Relaxed point defects in CsAlSi3As4 (P2)

Each is one defect in a periodic cell, named by the atoms that it adds and removes. Nearby atoms may have rearranged, and its site needn't be the most stable one. Unless it was free, the lattice is the bulk crystal's, which may come from another functional.

Al in place of one Si atom (Al13As48Cs12Si35, charge -1), relaxed in r2SCAN:
108
Lattice="0 12.9775 0 -7.4112 6.4887 -10.5697 -15.1238 6.4887 10.587" pbc="T T T"
Si -7.417 13.049 -9.351
Al -7.405 6.577 -9.283
As -9.308 11.89 -8.389
As -7.465 15.157 -8.273
As -9.35 18.333 -8.303
As -7.463 8.752 -8.129
Cs -7.451 6.601 -5.293
Cs -11.147 10.666 -5.299
Cs -3.737 10.666 -5.293
Cs -14.972 13.118 -5.27
Cs -7.457 13.106 -5.296
Cs -11.215 17.171 -5.289
Cs -14.975 19.609 -5.27
As -11.325 8.596 -2.302
As -7.458 8.637 -2.274
As -3.807 8.606 -2.292
As -18.85 15.088 -2.261
As -14.969 15.13 -2.266
As -11.323 15.083 -2.3
As -7.453 15.128 -2.276
As -3.799 15.088 -2.271
As -18.844 21.585 -2.283
As -14.969 21.619 -2.262
As -5.629 5.373 -2.169
As -1.874 5.473 -2.168
As -13.139 11.863 -2.169
As -5.629 11.869 -2.162
As -16.899 11.972 -2.174
As -9.384 11.963 -2.19
As -1.877 11.97 -2.223
As -13.141 18.353 -2.161
As -16.898 18.45 -2.181
As -9.385 18.451 -2.187
Al -1.86 3.194 -1.187
Si -7.499 6.532 -1.183
Si -3.763 6.529 -1.18
Si -13.127 9.671 -1.191
Al -9.402 9.689 -1.216
Si -5.621 9.672 -1.193
Al -1.896 9.721 -1.193
Si -18.795 13.002 -1.154
Si -15.009 13.023 -1.177
Si -11.269 13.007 -1.183
Si -7.503 13.024 -1.182
Si -3.745 13 -1.169
Si -20.675 16.156 -1.166
Al -16.919 16.177 -1.201
Si -13.129 16.156 -1.191
Al -9.4 16.177 -1.216
Si -5.616 16.158 -1.189
Si -18.782 19.506 -1.174
Si -15.016 19.51 -1.176
Si -11.269 19.5 -1.182
Si -20.642 22.678 -1.167
Al -16.918 22.674 -1.205
Al -5.612 3.195 1.244
Si -11.263 6.521 1.212
Si -7.516 6.534 1.21
Si -3.769 6.533 1.21
Si -16.908 9.679 1.23
Al -13.128 9.693 1.244
Si -9.403 9.669 1.22
Al -5.619 9.701 1.243
Si -1.916 9.699 1.248
Si -15.008 13.025 1.214
Si -11.26 13.01 1.212
Si -7.529 13.025 1.209
Si -3.742 12.988 1.234
Si -16.916 16.155 1.229
Al -13.13 16.179 1.244
Si -9.401 16.158 1.219
Si -18.76 19.511 1.215
Si -15.027 19.513 1.216
Si -1.849 3.189 1.258
Si -18.773 12.987 1.252
Al -20.682 16.183 1.285
Al -20.625 22.71 1.28
As -9.39 5.375 2.19
As -5.642 5.466 2.222
As -16.866 11.874 2.196
As -9.396 11.863 2.193
As -13.133 11.963 2.226
As -5.657 11.973 2.217
As -16.895 18.349 2.197
As -20.64 18.474 2.22
As -13.143 18.451 2.222
As -3.691 2.108 2.32
As -15.07 8.641 2.302
As -11.209 8.598 2.328
As -7.565 8.642 2.296
As -3.714 8.593 2.333
As -20.58 11.943 2.323
As -18.723 15.088 2.329
As -15.071 15.13 2.305
As -11.207 15.087 2.328
As -7.567 15.13 2.3
As -18.707 21.573 2.334
Cs -18.766 10.656 5.31
Cs -11.326 10.668 5.322
Cs -15.099 13.129 5.327
Cs -11.299 17.173 5.31
Cs -15.103 19.597 5.324
As -15.07 8.665 8.249
As -15.073 15.147 8.336
As -13.246 11.866 8.43
As -13.237 18.361 8.38
Si -15.116 13.038 9.415
Si -15.113 19.541 9.393
